Relaxed crystal structures

ZrTiN2I2 (Pmm2), relaxed in r2SCAN+rVV10:
{"group": "Pmm2", "cell": {"a": 4.011, "b": 3.637, "c": 9.267}, "sites": [["Ti", "1b", 0, 0.5, 0.079], ["Zr", "1c", 0.5, 0, 0.9087], ["N", "1a", 0, 0, 0.9762], ["N", "1d", 0.5, 0.5, 0.0322], ["I", "1a", 0, 0, 0.3132], ["I", "1d", 0.5, 0.5, 0.6582]]}

ZrTi2N3I3 (Pmmn), relaxed in r2SCAN+rVV10:
{"group": "Pmmn", "origin": 2, "cell": {"a": 11.916, "b": 3.604, "c": 9.254}, "sites": [["Zr", "2b", 0.25, 0.75, 0.1017], ["Ti", "4f", 0.5836, 0.75, 0.073], ["N", "2a", 0.25, 0.25, 0.9787], ["N", "4f", 0.579, 0.25, 0.9665], ["I", "2a", 0.25, 0.25, 0.3522], ["I", "4f", 0.5853, 0.25, 0.3089]]}

Ba2NI (R-3m), relaxed in PBE:
{"group": "R-3m", "cell": {"a": 4.219, "c": 25.12}, "sites": [["Ba", "6c", 0, 0, 0.2245], ["N", "3b", 0, 0, 0.5], ["I", "3a", 0, 0, 0]]}

HfTi2N3I3 (Pmmn), relaxed in r2SCAN+rVV10:
{"group": "Pmmn", "origin": 2, "cell": {"a": 11.917, "b": 3.589, "c": 9.205}, "sites": [["Hf", "2b", 0.25, 0.75, 0.0976], ["Ti", "4f", 0.5832, 0.75, 0.0741], ["N", "2a", 0.25, 0.25, 0.976], ["N", "4f", 0.5794, 0.25, 0.966], ["I", "2a", 0.25, 0.25, 0.3466], ["I", "4f", 0.5848, 0.25, 0.3114]]}

ZrTi2N3I3 (P21/m), relaxed in r2SCAN+rVV10:
{"group": "P2_1/m", "cell": {"a": 11.928, "b": 3.603, "c": 9.257, "beta": 90.6}, "sites": [["Zr", "2e", 0.5855, 0.75, 0.0963], ["Ti", "2e", 0.246, 0.75, 0.0728], ["Ti", "2e", 0.9195, 0.75, 0.0775], ["N", "2e", 0.5885, 0.25, 0.973], ["N", "2e", 0.243, 0.25, 0.9666], ["N", "2e", 0.9176, 0.25, 0.9714], ["I", "2e", 0.5879, 0.25, 0.3459], ["I", "2e", 0.2499, 0.25, 0.3088], ["I", "2e", 0.9216, 0.25, 0.3142]]}

ZrTi2N3I3 (Pmm2), no spin, relaxed in r2SCAN+rVV10:
{"group": "Pmm2", "cell": {"a": 11.932, "b": 3.601, "c": 9.226}, "sites": [["Ti", "1b", 0, 0.5, 0.078], ["Ti", "2f", 0.3354, 0.5, 0.0849], ["Ti", "1c", 0.5, 0, 0.9342], ["Zr", "2e", 0.1697, 0, 0.9087], ["N", "1a", 0, 0, 0.9722], ["N", "2e", 0.3389, 0, 0.98], ["N", "1d", 0.5, 0.5, 0.0423], ["N", "2f", 0.168, 0.5, 0.0336], ["I", "1a", 0, 0, 0.3136], ["I", "2e", 0.3337, 0, 0.3209], ["I", "1d", 0.5, 0.5, 0.6961], ["I", "2f", 0.168, 0.5, 0.6571]]}

ZrTiN2I2 (Pmmn), no spin, relaxed in r2SCAN+rVV10:
{"group": "Pmmn", "origin": 2, "cell": {"a": 4.009, "b": 3.638, "c": 18.515}, "sites": [["Ti", "2b", 0.25, 0.75, 0.0354], ["N", "2a", 0.25, 0.25, 0.9839], ["I", "2a", 0.25, 0.25, 0.1532], ["Zr", "2b", 0.25, 0.75, 0.5487], ["N", "2a", 0.25, 0.25, 0.4872], ["I", "2a", 0.25, 0.25, 0.6742]]}

ZrTi2N3I3 (Pmmn), relaxed in PBE:
{"group": "Pmmn", "origin": 2, "cell": {"a": 4.025, "b": 10.848, "c": 10.285}, "sites": [["Zr", "2b", 0.25, 0.75, 0.078], ["Ti", "4e", 0.25, 0.0797, 0.0706], ["N", "2a", 0.25, 0.25, 0.9812], ["N", "4e", 0.25, 0.9225, 0.9686], ["I", "2a", 0.25, 0.25, 0.2846], ["I", "4e", 0.25, 0.923, 0.2951]]}

ZrTi2N3I3 (Pmmn), relaxed in PBE:
{"group": "Pmmn", "origin": 2, "cell": {"a": 12.03, "b": 3.622, "c": 10.384}, "sites": [["Zr", "2b", 0.25, 0.75, 0.0917], ["Ti", "4f", 0.5838, 0.75, 0.0631], ["N", "2a", 0.25, 0.25, 0.9829], ["N", "4f", 0.5791, 0.25, 0.9685], ["I", "2a", 0.25, 0.25, 0.3171], ["I", "4f", 0.5874, 0.25, 0.2749]]}

ZrTi2N3I3 (Pmm2), relaxed in PBE:
{"group": "Pmm2", "cell": {"a": 4.02, "b": 10.853, "c": 10.292}, "sites": [["Ti", "1b", 0, 0.5, 0.071], ["Ti", "2g", 0, 0.1603, 0.0666], ["Ti", "1c", 0.5, 0, 0.9289], ["Zr", "2h", 0.5, 0.3307, 0.9182], ["N", "1a", 0, 0, 0.9639], ["N", "2g", 0, 0.3295, 0.9791], ["N", "1d", 0.5, 0.5, 0.0275], ["N", "2h", 0.5, 0.1575, 0.0286], ["I", "1a", 0, 0, 0.2809], ["I", "2g", 0, 0.3328, 0.2821], ["I", "1d", 0.5, 0.5, 0.6923], ["I", "2h", 0.5, 0.1607, 0.7011]]}

ZrTi2N3I3 (Pmmn), relaxed in r2SCAN+rVV10:
{"group": "Pmmn", "origin": 2, "cell": {"a": 3.987, "b": 10.794, "c": 9.204}, "sites": [["Zr", "2b", 0.25, 0.75, 0.087], ["Ti", "4e", 0.25, 0.0793, 0.0803], ["N", "2a", 0.25, 0.25, 0.9809], ["N", "4e", 0.25, 0.923, 0.9648], ["I", "2a", 0.25, 0.25, 0.3186], ["I", "4e", 0.25, 0.9223, 0.3279]]}
